Relaxed structures from a DFT study of Zr on Al's site paired with one Al vacancy in Zr4Al3 (P6/mmm)

They can include metastable forms and reference structures, such as a clean host or a free molecule. Learned potentials proposed many of the starting structures, and made any amorphous part.

A periodic cell (Al46Zr65), relaxed in r2SCAN:
111
Lattice="5.443 -9.4276 0 -5.443 -9.4276 0 0 0 -21.5278" pbc="T T T"
Al 1.357 -16.501 -21.524
Al 4.078 -7.073 -21.524
Zr -0.003 -9.445 -20.194
Zr -0.004 -18.845 -20.122
Zr 2.718 -14.142 -20.127
Zr 2.718 -4.714 -20.118
Zr -0.015 -6.216 -18.917
Zr 0 -3.103 -18.857
Zr -0.003 -15.72 -18.823
Zr 0 -12.593 -18.841
Zr -2.722 -11.004 -18.847
Zr 2.715 -10.987 -18.841
Zr -2.691 -7.858 -18.835
Zr 2.692 -7.861 -18.836
Zr -0.003 -9.575 -17.634
Zr -0.008 -18.82 -17.537
Zr -2.682 -4.716 -17.538
Zr 2.702 -4.723 -17.529
Al 0.022 -14.164 -16.146
Al -1.37 -11.826 -16.147
Al 1.371 -11.816 -16.146
Al -4.068 -11.722 -16.146
Al 4.073 -11.724 -16.146
Al -2.638 -9.381 -16.146
Al 2.611 -9.354 -16.146
Zr -0.404 -7.218 -16.146
Al -3.987 -7.068 -16.146
Al 4.069 -7.064 -16.146
Al 0.021 -4.555 -16.146
Zr -0.008 -18.82 -14.756
Zr -2.682 -4.716 -14.755
Zr 2.702 -4.723 -14.764
Zr -0.004 -9.575 -14.659
Zr -0.003 -15.72 -13.47
Zr 0 -12.593 -13.452
Zr 2.715 -10.987 -13.452
Zr -2.691 -7.858 -13.458
Zr 2.692 -7.861 -13.457
Zr -2.722 -11.004 -13.446
Zr -0.015 -6.216 -13.376
Zr 0 -3.103 -13.436
Zr -0.004 -18.845 -12.171
Zr 2.718 -14.142 -12.166
Zr 2.718 -4.714 -12.175
Zr -0.003 -9.445 -12.099
Al 1.357 -16.501 -10.769
Al -0.004 -14.148 -10.765
Al -1.364 -11.791 -10.755
Al 1.359 -11.79 -10.756
Al 4.079 -11.781 -10.759
Al -2.727 -9.429 -10.757
Al 2.719 -9.427 -10.758
Al 4.078 -7.073 -10.769
Al 1.359 -2.354 -10.758
Al -1.367 -7.072 -10.742
Al 1.359 -7.071 -10.749
Al -0.003 -4.706 -10.739
Zr 2.714 -14.141 -9.363
Zr 5.44 -9.428 -9.36
Zr 2.722 -4.715 -9.364
Zr -0.004 -9.429 -9.337
Zr -0.004 -15.716 -8.074
Zr -0.003 -12.577 -8.069
Zr -2.728 -11.003 -8.069
Zr 2.721 -11.002 -8.07
Zr -2.727 -7.858 -8.07
Zr 2.721 -7.857 -8.07
Zr -0.003 -6.284 -8.064
Zr -0.002 -3.144 -8.069
Zr 2.718 -14.145 -6.783
Zr -0.002 -9.432 -6.777
Zr 5.44 -9.43 -6.783
Zr 2.719 -4.718 -6.783
Al 1.357 -16.501 -5.383
Al -0.003 -14.146 -5.383
Al -1.365 -11.79 -5.383
Al 1.359 -11.789 -5.383
Al 4.079 -11.787 -5.383
Al -2.727 -9.431 -5.383
Al 2.721 -9.43 -5.383
Al -1.366 -7.072 -5.383
Al 1.359 -7.072 -5.383
Al 4.08 -7.074 -5.383
Al -0.003 -4.716 -5.383
Al 1.357 -2.36 -5.383
Zr 2.718 -14.145 -3.982
Zr -0.002 -9.432 -3.988
Zr 5.44 -9.43 -3.982
Zr 2.719 -4.718 -3.982
Zr -0.004 -15.716 -2.691
Zr -0.003 -12.577 -2.696
Zr -2.728 -11.003 -2.696
Zr 2.721 -11.002 -2.695
Zr -2.727 -7.858 -2.695
Zr 2.721 -7.857 -2.695
Zr -0.003 -6.284 -2.701
Zr -0.002 -3.144 -2.696
Zr 2.714 -14.141 -1.402
Zr -0.004 -9.429 -1.428
Zr 5.44 -9.428 -1.405
Zr 2.722 -4.715 -1.401
Al -0.004 -14.148 0
Al -1.364 -11.791 -0.01
Al 1.359 -11.79 -0.009
Al 4.079 -11.781 -0.006
Al -2.727 -9.429 -0.009
Al 2.719 -9.427 -0.007
Al -1.367 -7.072 -0.023
Al 1.359 -7.071 -0.017
Al -0.003 -4.706 -0.026
Al 1.359 -2.354 -0.007

A periodic cell (Al46Zr65), relaxed in r2SCAN:
111
Lattice="5.443 -9.4276 0 -5.443 -9.4276 0 0 0 -21.5278" pbc="T T T"
Zr 2.719 -14.137 -20.139
Zr -5.433 -9.423 -20.133
Zr 0.005 -9.432 -20.14
Zr 2.714 -4.72 -20.132
Zr -2.736 -7.865 -18.863
Zr 0.016 -6.277 -18.863
Zr -0.013 -15.711 -18.848
Zr 0.002 -12.57 -18.843
Zr -2.726 -11.013 -18.849
Zr 2.723 -10.999 -18.844
Zr 2.738 -7.859 -18.85
Zr 0.007 -3.131 -18.848
Zr -2.708 -14.134 -17.552
Zr 2.693 -14.091 -17.553
Zr 0.032 -9.48 -17.554
Zr 5.433 -9.435 -17.554
Al -1.36 -16.497 -16.145
Al 1.312 -16.498 -16.138
Al -0.016 -14.131 -16.141
Al -4.081 -11.784 -16.142
Al -1.36 -11.804 -16.14
Al 1.362 -11.784 -16.142
Al 4.084 -11.764 -16.14
Al -2.746 -9.473 -16.143
Al 2.739 -9.436 -16.145
Zr -1.358 -7.074 -16.138
Al 1.413 -7.069 -16.14
Al 0.026 -4.673 -16.142
Zr -2.706 -14.131 -14.726
Zr 2.705 -14.094 -14.73
Zr 0.026 -9.474 -14.726
Zr 5.422 -9.427 -14.732
Zr -0.023 -15.711 -13.434
Zr 0 -12.568 -13.442
Zr -2.723 -11.012 -13.435
Zr 2.719 -10.989 -13.44
Zr -2.725 -7.863 -13.415
Zr 2.749 -7.864 -13.448
Zr 0.003 -6.262 -13.439
Zr 0.01 -3.135 -13.432
Zr -2.7 -14.099 -12.152
Zr 5.432 -9.413 -12.152
Zr -0.026 -9.482 -12.144
Zr -2.705 -4.718 -12.143
Al 0.017 -14.144 -10.759
Al -1.36 -11.787 -10.758
Al 1.374 -11.797 -10.757
Al -2.737 -9.426 -10.755
Al 2.684 -9.396 -10.759
Al -4.083 -7.07 -10.754
Al -1.312 -7.09 -10.754
Al 4.036 -7.053 -10.758
Al 0.039 -4.744 -10.759
Al -1.36 -2.354 -10.759
Al 1.349 -2.345 -10.756
Zr -2.694 -14.095 -9.365
Zr -0.025 -9.471 -9.366
Zr 5.423 -9.418 -9.364
Zr -2.701 -4.726 -9.367
Zr -0.01 -15.716 -8.079
Zr -0.002 -12.57 -8.076
Zr -2.72 -11.001 -8.076
Zr 2.719 -10.99 -8.079
Zr -2.712 -7.856 -8.078
Zr 2.737 -7.866 -8.066
Zr -0.015 -6.277 -8.062
Zr 0.006 -3.153 -8.079
Zr -2.719 -14.139 -6.793
Zr -0.002 -9.433 -6.794
Zr 5.432 -9.422 -6.786
Zr -2.71 -4.721 -6.787
Al 0 -14.142 -5.388
Al -1.361 -11.785 -5.39
Al 1.361 -11.786 -5.387
Al -2.722 -9.429 -5.388
Al 2.721 -9.428 -5.384
Al -4.082 -7.072 -5.389
Al -1.359 -7.073 -5.383
Al 1.361 -7.072 -5.392
Al 4.081 -7.071 -5.384
Al 0.002 -4.716 -5.384
Al -1.36 -2.358 -5.389
Al 1.361 -2.357 -5.387
Zr 2.72 -14.141 -3.985
Zr -5.44 -9.429 -3.986
Zr 0.001 -9.43 -3.988
Zr 2.721 -4.715 -3.989
Zr 0 -15.715 -2.697
Zr 0.001 -12.571 -2.698
Zr -2.722 -11 -2.697
Zr 2.722 -10.999 -2.698
Zr -2.721 -7.857 -2.698
Zr 2.723 -7.856 -2.697
Zr 0.001 -6.286 -2.697
Zr 0.001 -3.144 -2.697
Zr -2.72 -14.142 -1.411
Zr 0.001 -9.427 -1.409
Zr -2.72 -4.714 -1.408
Zr 0 -0.002 -1.411
Al -1.359 -16.499 -0.008
Al 1.36 -16.497 -0.01
Al -0.001 -14.141 -0.006
Al -1.36 -11.787 -0.007
Al 1.362 -11.785 -0.008
Al -2.72 -9.431 -0.01
Al 2.724 -9.429 -0.007
Al -1.36 -7.071 -0.012
Al 1.364 -7.073 -0.01
Al 0 -4.712 -0.01
Al -1.36 -2.356 -0.007
Al 1.362 -2.358 -0.009

A periodic cell (Al46Zr65), relaxed in r2SCAN:
111
Lattice="5.443 -9.4276 0 -5.443 -9.4276 0 0 0 -21.5278" pbc="T T T"
Zr 2.72 -14.138 -20.13
Zr 0.002 -9.431 -20.13
Zr 2.722 -4.714 -20.132
Zr 0 0 -20.132
Zr -0.025 -12.585 -18.868
Zr 2.747 -10.984 -18.868
Zr -2.732 -7.863 -18.862
Zr 0.012 -6.279 -18.862
Zr -0.012 -15.7 -18.845
Zr -2.717 -11.016 -18.846
Zr 2.735 -7.869 -18.845
Zr -0.004 -3.126 -18.845
Zr -2.7 -14.129 -17.549
Zr 2.696 -14.096 -17.546
Zr 0.026 -9.473 -17.546
Zr 5.422 -9.44 -17.549
Al 1.308 -16.501 -16.147
Al 0.001 -14.105 -16.147
Al -1.328 -11.802 -16.147
Al 4.05 -11.767 -16.147
Al -2.75 -9.472 -16.147
Al 2.721 -9.465 -16.147
Zr -1.36 -7.071 -16.138
Al 1.414 -7.069 -16.147
Al 4.083 -7.071 -16.147
Al 0.029 -4.669 -16.147
Al 1.361 -2.357 -16.147
Zr -2.702 -14.13 -14.744
Zr 2.69 -14.087 -14.748
Zr 0.032 -9.482 -14.748
Zr 5.425 -9.438 -14.744
Zr -0.011 -15.7 -13.447
Zr -0.026 -12.585 -13.423
Zr -2.716 -11.016 -13.447
Zr 2.748 -10.984 -13.423
Zr -2.735 -7.864 -13.426
Zr 2.734 -7.869 -13.447
Zr 0.014 -6.277 -13.426
Zr -0.005 -3.126 -13.447
Zr 2.72 -14.139 -12.163
Zr 0.002 -9.43 -12.163
Zr 2.722 -4.714 -12.16
Zr 0.001 0 -12.16
Al 1.359 -16.497 -10.758
Al -0.001 -14.14 -10.753
Al -1.36 -11.786 -10.753
Al 1.361 -11.785 -10.758
Al -2.721 -9.43 -10.758
Al 2.723 -9.429 -10.753
Al -1.36 -7.071 -10.754
Al 1.363 -7.072 -10.758
Al 4.083 -7.071 -10.76
Al 0.001 -4.712 -10.758
Al -1.361 -2.355 -10.753
Al 1.361 -2.357 -10.76
Zr -5.442 -9.427 -9.353
Zr 0 -9.427 -9.363
Zr -2.721 -4.715 -9.364
Zr 2.721 -4.715 -9.353
Zr 0 -15.713 -8.072
Zr 0 -12.57 -8.069
Zr -2.721 -10.999 -8.072
Zr 2.722 -10.999 -8.069
Zr -2.722 -7.857 -8.071
Zr 2.722 -7.857 -8.072
Zr 0.001 -6.285 -8.071
Zr 0 -3.143 -8.072
Zr 2.721 -14.14 -6.784
Zr -5.442 -9.427 -6.78
Zr 0.001 -9.429 -6.784
Zr 2.721 -4.715 -6.78
Al 0 -14.142 -5.382
Al -1.361 -11.784 -5.382
Al 1.361 -11.785 -5.382
Al -2.72 -9.428 -5.382
Al 2.722 -9.427 -5.382
Al -4.082 -7.07 -5.382
Al -1.36 -7.071 -5.382
Al 1.361 -7.071 -5.382
Al 4.083 -7.071 -5.382
Al 0 -4.714 -5.382
Al -1.36 -2.357 -5.382
Al 1.361 -2.357 -5.382
Zr 2.721 -14.14 -3.981
Zr -5.442 -9.427 -3.984
Zr 0.001 -9.429 -3.981
Zr 2.721 -4.714 -3.984
Zr 0 -15.713 -2.693
Zr 0 -12.57 -2.695
Zr -2.721 -10.999 -2.693
Zr 2.722 -10.999 -2.695
Zr -2.722 -7.857 -2.692
Zr 2.722 -7.857 -2.693
Zr 0.001 -6.285 -2.692
Zr 0 -3.143 -2.693
Zr -5.442 -9.427 -1.411
Zr 0 -9.426 -1.401
Zr -2.72 -4.715 -1.401
Zr 2.721 -4.714 -1.411
Al 1.359 -16.497 -0.006
Al -0.001 -14.14 -0.011
Al -1.36 -11.786 -0.011
Al 1.361 -11.784 -0.006
Al -2.721 -9.43 -0.006
Al 2.723 -9.429 -0.011
Al -1.36 -7.071 -0.009
Al 1.363 -7.072 -0.006
Al 4.083 -7.071 -0.004
Al 0 -4.712 -0.006
Al -1.361 -2.355 -0.011
Al 1.361 -2.357 -0.004

A periodic cell (Al46Zr65), relaxed in r2SCAN:
111
Lattice="5.443 -9.4276 0 -5.443 -9.4276 0 0 0 -21.5278" pbc="T T T"
Zr 2.722 -14.129 -20.135
Zr -5.429 -9.424 -20.122
Zr 0.003 -9.441 -20.145
Zr 2.715 -4.733 -20.131
Zr -2.732 -11.015 -18.85
Zr 2.716 -11.019 -18.857
Zr -2.727 -7.88 -18.86
Zr 2.743 -7.831 -18.871
Zr 0.027 -6.285 -18.864
Zr -0.014 -15.716 -18.845
Zr 0.006 -12.567 -18.841
Zr -0.006 -3.116 -18.842
Zr -2.708 -14.145 -17.551
Zr -0.033 -9.473 -17.571
Zr 2.692 -14.064 -17.542
Zr -5.411 -9.427 -17.549
Al 1.333 -16.475 -16.146
Al -0.015 -14.129 -16.146
Al -1.367 -11.812 -16.146
Al 1.36 -11.732 -16.147
Al 4.07 -11.705 -16.146
Al -2.742 -9.469 -16.147
Zr -1.313 -7.074 -16.145
Al 1.451 -7.103 -16.147
Al 4.089 -7.103 -16.146
Al 0.02 -4.647 -16.146
Al 1.366 -2.365 -16.147
Zr 2.692 -14.064 -14.751
Zr -2.708 -14.145 -14.742
Zr -0.032 -9.474 -14.722
Zr -5.411 -9.427 -14.744
Zr 0.006 -12.567 -13.451
Zr -0.006 -3.116 -13.451
Zr -0.014 -15.717 -13.447
Zr -2.732 -11.015 -13.443
Zr 2.716 -11.019 -13.436
Zr -2.728 -7.88 -13.432
Zr 2.743 -7.831 -13.421
Zr 0.027 -6.285 -13.428
Zr 2.722 -14.13 -12.158
Zr -5.429 -9.425 -12.171
Zr 2.715 -4.734 -12.162
Zr 0.003 -9.441 -12.148
Al 0.001 -14.143 -10.763
Al -1.361 -11.79 -10.759
Al 1.363 -11.788 -10.754
Al -2.72 -9.433 -10.756
Al 2.725 -9.431 -10.762
Al -4.081 -7.073 -10.759
Al -1.359 -7.075 -10.756
Al 1.364 -7.077 -10.75
Al 4.085 -7.075 -10.753
Al 0 -4.714 -10.761
Al -1.36 -2.356 -10.758
Al 1.361 -2.36 -10.76
Zr -2.719 -14.141 -9.355
Zr 0.001 -9.43 -9.356
Zr -2.72 -4.718 -9.359
Zr 0.001 -0.004 -9.359
Zr 0 -15.717 -8.072
Zr 0.002 -12.573 -8.07
Zr -2.722 -11.002 -8.071
Zr 2.724 -11.002 -8.07
Zr -2.722 -7.859 -8.071
Zr 2.724 -7.858 -8.069
Zr 0.002 -6.287 -8.071
Zr 0.002 -3.145 -8.073
Zr 0.002 -9.431 -6.783
Zr -2.721 -4.716 -6.783
Zr 2.722 -4.717 -6.782
Zr 0.001 -0.003 -6.782
Al 0.001 -14.145 -5.382
Al -1.36 -11.788 -5.383
Al 1.362 -11.788 -5.382
Al -2.721 -9.431 -5.382
Al 2.723 -9.431 -5.382
Al -4.081 -7.074 -5.382
Al -1.36 -7.073 -5.382
Al 1.362 -7.073 -5.382
Al 4.084 -7.074 -5.382
Al 0.001 -4.717 -5.382
Al -1.359 -2.36 -5.382
Al 1.361 -2.36 -5.382
Zr 0.002 -9.431 -3.982
Zr -2.721 -4.716 -3.982
Zr 2.722 -4.717 -3.983
Zr 0.001 -0.003 -3.983
Zr 0 -15.717 -2.693
Zr 0.002 -12.573 -2.695
Zr -2.722 -11.002 -2.694
Zr 2.724 -11.002 -2.695
Zr -2.721 -7.859 -2.694
Zr 2.724 -7.858 -2.696
Zr 0.002 -6.287 -2.694
Zr 0.002 -3.145 -2.692
Zr -2.719 -14.141 -1.409
Zr 0.001 -9.43 -1.409
Zr -2.72 -4.718 -1.406
Zr 0.001 -0.004 -1.406
Al 0.001 -14.143 -0.003
Al -1.361 -11.79 -0.006
Al 1.363 -11.787 -0.011
Al -2.72 -9.433 -0.009
Al 2.726 -9.431 -0.003
Al -4.081 -7.072 -0.006
Al -1.359 -7.074 -0.009
Al 1.364 -7.076 -0.015
Al 4.085 -7.075 -0.012
Al 0 -4.714 -0.004
Al -1.36 -2.356 -0.007
Al 1.361 -2.36 -0.005

A periodic cell (Al46Zr65), relaxed in r2SCAN:
111
Lattice="5.443 -9.4276 0 -5.443 -9.4276 0 0 0 -21.5278" pbc="T T T"
Zr 2.72 -14.138 -20.138
Zr -5.433 -9.423 -20.132
Zr 0.003 -9.432 -20.138
Zr 2.714 -4.72 -20.132
Zr -2.733 -7.864 -18.855
Zr 0.014 -6.279 -18.855
Zr -0.013 -15.712 -18.849
Zr 0.001 -12.571 -18.843
Zr -2.726 -11.013 -18.849
Zr 2.723 -11 -18.843
Zr 2.737 -7.858 -18.849
Zr 0.007 -3.13 -18.849
Zr -2.707 -14.135 -17.554
Zr 2.696 -14.095 -17.551
Zr 0.028 -9.475 -17.551
Zr 5.431 -9.436 -17.554
Al 1.312 -16.499 -16.147
Al -0.017 -14.132 -16.143
Al -1.36 -11.806 -16.143
Al 1.362 -11.785 -16.144
Al 4.084 -11.764 -16.143
Al -2.745 -9.472 -16.147
Al 2.741 -9.438 -16.143
Zr -1.36 -7.071 -16.102
Al 1.412 -7.072 -16.147
Al 4.083 -7.071 -16.141
Al 0.026 -4.671 -16.147
Al 1.362 -2.358 -16.141
Zr -2.718 -14.141 -14.731
Zr 2.69 -14.086 -14.726
Zr 0.034 -9.485 -14.725
Zr -0.001 -0.002 -14.731
Zr -0.002 -15.711 -13.434
Zr 0.003 -12.57 -13.443
Zr -2.72 -11.004 -13.434
Zr 2.721 -11.001 -13.443
Zr -2.754 -7.877 -13.422
Zr 2.726 -7.86 -13.434
Zr 0.035 -6.266 -13.422
Zr 0.001 -3.139 -13.434
Zr -5.417 -9.414 -12.153
Zr 2.697 -4.729 -12.153
Zr 2.693 -14.09 -12.144
Zr 0.031 -9.481 -12.143
Al -0.018 -14.145 -10.758
Al -1.372 -11.801 -10.758
Al 1.362 -11.785 -10.754
Al -2.681 -9.401 -10.756
Al 2.742 -9.426 -10.758
Al -4.037 -7.051 -10.757
Al 1.318 -7.092 -10.757
Al 4.083 -7.072 -10.758
Al -0.038 -4.743 -10.757
Al 1.362 -2.358 -10.758
Al -1.348 -2.342 -10.758
Zr 2.696 -14.096 -9.367
Zr 0.028 -9.475 -9.367
Zr -5.422 -9.417 -9.366
Zr 2.702 -4.726 -9.366
Zr 0.011 -15.716 -8.079
Zr 0.002 -12.57 -8.077
Zr -2.717 -10.99 -8.079
Zr 2.721 -11.001 -8.077
Zr -2.739 -7.868 -8.064
Zr 2.713 -7.855 -8.079
Zr 0.019 -6.275 -8.064
Zr -0.002 -3.153 -8.079
Zr 2.72 -14.138 -6.795
Zr -5.43 -9.421 -6.786
Zr 0.003 -9.433 -6.795
Zr 2.71 -4.722 -6.786
Al 0.001 -14.142 -5.387
Al -1.36 -11.786 -5.388
Al 1.362 -11.785 -5.389
Al -2.719 -9.428 -5.383
Al 2.723 -9.429 -5.388
Al -4.08 -7.071 -5.383
Al -1.36 -7.072 -5.391
Al 1.36 -7.072 -5.383
Al 4.083 -7.072 -5.389
Al -0.001 -4.716 -5.383
Al -1.36 -2.357 -5.387
Al 1.362 -2.358 -5.389
Zr -2.719 -14.142 -3.986
Zr 0.002 -9.43 -3.988
Zr -2.721 -4.713 -3.988
Zr 0 -0.002 -3.986
Zr 0.001 -15.715 -2.697
Zr 0.001 -12.571 -2.698
Zr -2.722 -10.999 -2.697
Zr 2.722 -11 -2.698
Zr -2.721 -7.857 -2.695
Zr 2.722 -7.856 -2.697
Zr 0.001 -6.286 -2.695
Zr 0.002 -3.144 -2.697
Zr -2.719 -14.141 -1.41
Zr 0 -9.427 -1.408
Zr -2.72 -4.716 -1.408
Zr 0 -0.002 -1.41
Al 0 -14.141 -0.006
Al -1.36 -11.787 -0.006
Al 1.362 -11.785 -0.007
Al -2.719 -9.43 -0.008
Al 2.724 -9.429 -0.006
Al -4.082 -7.07 -0.008
Al -1.36 -7.072 -0.007
Al 1.363 -7.073 -0.008
Al 4.083 -7.071 -0.008
Al 0 -4.713 -0.008
Al -1.36 -2.356 -0.006
Al 1.362 -2.358 -0.008

A periodic cell (Al46Zr65), relaxed in r2SCAN:
111
Lattice="5.443 -9.4276 0 -5.443 -9.4276 0 0 0 -21.5278" pbc="T T T"
Al 2.709 -9.447 -21.516
Al -1.368 -7.093 -21.516
Zr 2.707 -4.742 -20.155
Zr -0.013 -9.454 -20.115
Zr -2.731 -4.736 -20.121
Zr -0.011 -0.022 -20.121
Zr -0.02 -12.616 -18.856
Zr -2.748 -11.04 -18.856
Zr -0.005 -15.746 -18.845
Zr 2.691 -11.015 -18.806
Zr -2.717 -7.893 -18.806
Zr 2.733 -7.884 -18.826
Zr -0.027 -6.292 -18.826
Zr -0.024 -3.166 -18.845
Zr -2.701 -14.11 -17.602
Zr -0.028 -9.478 -17.469
Zr 5.372 -9.468 -17.542
Zr -2.718 -4.797 -17.542
Al 1.482 -6.864 -16.323
Al -0.011 -14.211 -16.158
Al 1.344 -11.963 -16.239
Al -1.38 -11.822 -16.172
Al -2.865 -9.532 -16.24
Al 1.309 -2.403 -16.158
Al 4.018 -11.759 -16.139
Al -4.024 -7.116 -16.139
Al 4.076 -7.141 -16.143
Al -0.054 -4.756 -16.143
Zr 2.138 -9.416 -15.598
Zr -1.056 -7.572 -15.597
Zr -2.683 -14.078 -14.75
Zr 5.379 -9.44 -14.732
Zr -2.697 -4.777 -14.732
Zr 0.031 -12.533 -13.504
Zr -2.7 -10.954 -13.505
Zr 0.007 -15.671 -13.429
Zr 2.833 -11.07 -13.362
Zr -2.835 -7.798 -13.362
Zr 2.805 -7.76 -13.369
Zr 0.045 -6.165 -13.368
Zr 0.036 -3.117 -13.429
Zr 0.039 -9.364 -12.542
Zr -2.705 -14.116 -12.158
Zr 2.727 -14.08 -12.13
Zr -5.389 -9.394 -12.13
Al 0.011 -14.094 -10.772
Al -4.043 -11.753 -10.772
Al -1.324 -11.725 -10.828
Al 1.36 -11.726 -10.786
Al -2.667 -9.402 -10.786
Al 2.725 -9.4 -10.762
Al -1.335 -7.056 -10.762
Al 1.366 -7.066 -10.758
Al -1.344 -16.465 -10.737
Al 1.375 -16.462 -10.731
Al 0.023 -4.684 -10.737
Al -1.333 -2.328 -10.731
Zr -2.701 -14.11 -9.359
Zr 2.736 -14.112 -9.354
Zr -5.421 -9.402 -9.354
Zr 0.017 -9.403 -9.435
Zr 0.011 -15.691 -8.073
Zr 0.011 -12.541 -8.095
Zr -2.698 -10.976 -8.095
Zr 2.726 -10.975 -8.08
Zr -2.7 -7.843 -8.08
Zr 2.726 -7.843 -8.078
Zr 0.013 -6.276 -8.078
Zr 0.016 -3.124 -8.073
Zr -2.713 -14.13 -6.788
Zr -5.433 -9.417 -6.786
Zr 0.009 -9.416 -6.812
Zr -2.714 -4.702 -6.786
Al -1.356 -16.492 -5.387
Al 0.005 -14.133 -5.39
Al -4.075 -11.778 -5.39
Al -1.354 -11.776 -5.394
Al 1.365 -11.776 -5.391
Al -2.713 -9.422 -5.391
Al 2.725 -9.421 -5.386
Al -4.076 -7.065 -5.386
Al -1.354 -7.066 -5.386
Al 1.365 -7.067 -5.387
Al 0.006 -4.708 -5.387
Al -1.356 -2.35 -5.386
Zr -2.718 -14.14 -3.987
Zr -5.44 -9.426 -3.985
Zr 0.003 -9.426 -3.986
Zr -2.718 -4.713 -3.985
Zr 0 -15.72 -2.694
Zr 0 -12.576 -2.698
Zr -2.723 -11.004 -2.698
Zr 2.721 -11.006 -2.69
Zr -2.724 -7.862 -2.69
Zr 2.721 -7.863 -2.692
Zr -0.002 -6.291 -2.692
Zr -0.003 -3.148 -2.694
Zr -0.006 -9.442 -1.41
Zr -2.727 -4.728 -1.401
Zr 2.716 -4.728 -1.41
Zr -0.006 -0.014 -1.401
Al -0.006 -14.162 -0.009
Al -1.366 -11.798 -0.006
Al 1.352 -11.8 0.001
Al 4.071 -11.8 0.001
Al -2.727 -9.445 0.001
Al -4.086 -7.09 0.001
Al 1.35 -7.093 0.001
Al 4.077 -7.092 -0.003
Al -0.013 -4.731 -0.003
Al 1.349 -2.374 -0.009
